Relaxed structures from a DFT study of SiH2Cl2 adsorbed on Si(111), with one Cl on each top Si atom

They can include metastable forms and reference structures, such as a clean host or a free molecule. Learned potentials proposed many of the starting structures, and made any amorphous part.

A slab (Cl11H11Si55), relaxed in r2SCAN+rVV10 with the first 27 atoms held:
77
Lattice="11.531 0 0 -5.7655 9.9862 0 0 0 32" pbc="T T F"
H 1.921 1.11 5
H 5.765 1.11 5
H 9.609 1.11 5
H 0 4.439 5
H 3.843 4.439 5
H 7.687 4.439 5
H -1.922 7.767 5
H 1.921 7.767 5
H 5.765 7.767 5
Si 1.922 1.11 6.495
Si 5.766 1.11 6.495
Si 9.609 1.11 6.495
Si 0 4.438 6.495
Si 3.844 4.438 6.495
Si 7.687 4.438 6.495
Si -1.922 7.767 6.495
Si 1.922 7.767 6.495
Si 5.766 7.767 6.495
Si 0 0 7.28
Si 3.844 0 7.28
Si 7.687 0 7.28
Si -1.922 3.329 7.28
Si 1.922 3.329 7.28
Si 5.766 3.329 7.28
Si -3.844 6.657 7.28
Si 0 6.657 7.28
Si 3.844 6.657 7.28
Si 0 0.001 9.629
Si 3.844 0.001 9.629
Si 7.687 0 9.628
Si -1.921 3.329 9.629
Si 1.922 3.329 9.629
Si 5.766 3.329 9.628
Si -3.843 6.658 9.629
Si 0.001 6.657 9.629
Si 3.844 6.658 9.629
Si 0.001 2.219 10.416
Si 3.845 2.22 10.417
Si 7.688 2.219 10.415
Si -1.921 5.548 10.416
Si 1.923 5.548 10.417
Si 5.766 5.548 10.414
Si -3.843 8.877 10.413
Si 0 8.876 10.416
Si 3.844 8.877 10.414
Si 0.001 2.219 12.772
Si 3.844 2.22 12.773
Si 7.689 2.217 12.771
Si -1.921 5.548 12.773
Si 1.923 5.548 12.773
Si 5.765 5.548 12.768
Si -3.842 8.879 12.768
Si 0.002 8.877 12.772
Si 3.844 8.877 12.768
Si 1.923 1.11 13.543
Si 5.766 1.11 13.543
Si 9.611 1.108 13.543
Si 0.001 4.438 13.543
Si 3.846 4.439 13.546
Si 7.687 4.437 13.537
Si -1.922 7.768 13.54
Si 1.924 7.767 13.543
Si 5.767 7.768 13.533
Cl 1.923 1.102 15.604
Cl 5.767 1.109 15.605
Cl 9.613 1.106 15.604
Cl 0 4.439 15.605
Cl 3.855 4.447 15.607
Cl 7.683 4.432 15.601
Cl -1.928 7.777 15.603
Cl 1.924 7.767 15.605
Cl 5.752 7.773 15.595
H -3.573 6.368 17.953
Cl -4.224 9.046 18.759
Cl 5.246 6.408 18.902
Si 7.189 7.024 19.023
H -3.839 6.702 20.369

A slab (Cl11H11Si55), relaxed in r2SCAN+rVV10 with the first 27 atoms held:
77
Lattice="11.531 0 0 -5.7655 9.9862 0 0 0 32" pbc="T T F"
H 1.921 1.11 5
H 5.765 1.11 5
H 9.609 1.11 5
H 0 4.439 5
H 3.843 4.439 5
H 7.687 4.439 5
H -1.922 7.767 5
H 1.921 7.767 5
H 5.765 7.767 5
Si 1.922 1.11 6.495
Si 5.766 1.11 6.495
Si 9.609 1.11 6.495
Si 0 4.438 6.495
Si 3.844 4.438 6.495
Si 7.687 4.438 6.495
Si -1.922 7.767 6.495
Si 1.922 7.767 6.495
Si 5.766 7.767 6.495
Si 0 0 7.28
Si 3.844 0 7.28
Si 7.687 0 7.28
Si -1.922 3.329 7.28
Si 1.922 3.329 7.28
Si 5.766 3.329 7.28
Si -3.844 6.657 7.28
Si 0 6.657 7.28
Si 3.844 6.657 7.28
Si -0.001 0.001 9.628
Si 3.844 0 9.628
Si 7.689 0.001 9.628
Si -1.921 3.327 9.628
Si 1.922 3.329 9.629
Si 5.766 3.329 9.629
Si -3.844 6.657 9.628
Si 0.001 6.657 9.628
Si 3.844 6.657 9.629
Si 0.001 2.219 10.418
Si 3.845 2.219 10.416
Si 7.688 2.219 10.418
Si -1.921 5.546 10.412
Si 1.923 5.547 10.416
Si 5.766 5.547 10.416
Si -3.844 8.877 10.411
Si 0.002 8.877 10.412
Si 3.845 8.876 10.417
Si 0.001 2.219 12.774
Si 3.844 2.219 12.772
Si 7.688 2.22 12.774
Si -1.921 5.544 12.765
Si 1.922 5.547 12.773
Si 5.766 5.548 12.772
Si -3.846 8.878 12.764
Si 0.003 8.878 12.765
Si 3.845 8.876 12.774
Si 1.923 1.107 13.544
Si 5.766 1.108 13.542
Si 9.611 1.109 13.544
Si 0 4.439 13.544
Si 3.845 4.438 13.543
Si 7.689 4.439 13.544
Si -1.92 7.766 13.52
Si 1.923 7.766 13.542
Si 5.768 7.766 13.544
Cl 1.927 1.095 15.605
Cl 5.765 1.103 15.605
Cl 9.613 1.109 15.606
Cl -0.008 4.447 15.605
Cl 3.846 4.437 15.605
Cl 7.697 4.449 15.605
Cl -1.921 7.765 15.581
Cl 1.918 7.766 15.605
Cl 5.782 7.766 15.605
H -0.819 8.406 18.473
Cl -1.993 5.794 18.696
Cl -3.669 8.692 18.693
Si -1.923 7.769 19.211
H -1.76 7.864 20.671

A slab (Cl11H11Si55), relaxed in r2SCAN+rVV10 with the first 27 atoms held:
77
Lattice="11.531 0 0 -5.7655 9.9862 0 0 0 32" pbc="T T F"
H 1.921 1.11 5
H 5.765 1.11 5
H 9.609 1.11 5
H 0 4.439 5
H 3.843 4.439 5
H 7.687 4.439 5
H -1.922 7.767 5
H 1.921 7.767 5
H 5.765 7.767 5
Si 1.922 1.11 6.495
Si 5.766 1.11 6.495
Si 9.609 1.11 6.495
Si 0 4.438 6.495
Si 3.844 4.438 6.495
Si 7.687 4.438 6.495
Si -1.922 7.767 6.495
Si 1.922 7.767 6.495
Si 5.766 7.767 6.495
Si 0 0 7.28
Si 3.844 0 7.28
Si 7.687 0 7.28
Si -1.922 3.329 7.28
Si 1.922 3.329 7.28
Si 5.766 3.329 7.28
Si -3.844 6.657 7.28
Si 0 6.657 7.28
Si 3.844 6.657 7.28
Si 0 0 9.628
Si 3.844 -0.001 9.628
Si 7.688 -0.001 9.628
Si -1.921 3.329 9.628
Si 1.922 3.329 9.628
Si 5.766 3.329 9.628
Si -3.844 6.657 9.629
Si 0 6.656 9.629
Si 3.844 6.657 9.629
Si 0 2.219 10.415
Si 3.844 2.219 10.413
Si 7.689 2.219 10.413
Si -1.921 5.547 10.416
Si 1.923 5.547 10.416
Si 5.766 5.547 10.416
Si -3.843 8.876 10.415
Si 0.001 8.875 10.412
Si 3.845 8.876 10.415
Si -0.002 2.22 12.77
Si 3.844 2.219 12.767
Si 7.688 2.218 12.767
Si -1.923 5.546 12.772
Si 1.923 5.546 12.772
Si 5.766 5.546 12.772
Si -3.844 8.875 12.77
Si 0.001 8.872 12.766
Si 3.844 8.876 12.77
Si 1.921 1.11 13.534
Si 5.766 1.105 13.531
Si 9.608 1.108 13.542
Si 0.001 4.439 13.543
Si 3.845 4.435 13.543
Si 7.687 4.435 13.543
Si -1.921 7.766 13.539
Si 1.924 7.766 13.54
Si 5.766 7.766 13.541
Cl 1.921 1.115 15.598
Cl 5.777 1.117 15.594
Cl 9.606 1.108 15.603
Cl 0.002 4.442 15.605
Cl 3.85 4.428 15.605
Cl 7.687 4.432 15.605
Cl -1.909 7.771 15.602
Cl 1.921 7.774 15.6
Cl 5.769 7.767 15.603
H 3.585 0.18 17.951
Cl 0.061 8.535 18.689
Si 4.575 0.124 19.039
Cl 5.632 1.871 19.05
H -1.805 9.931 20.365
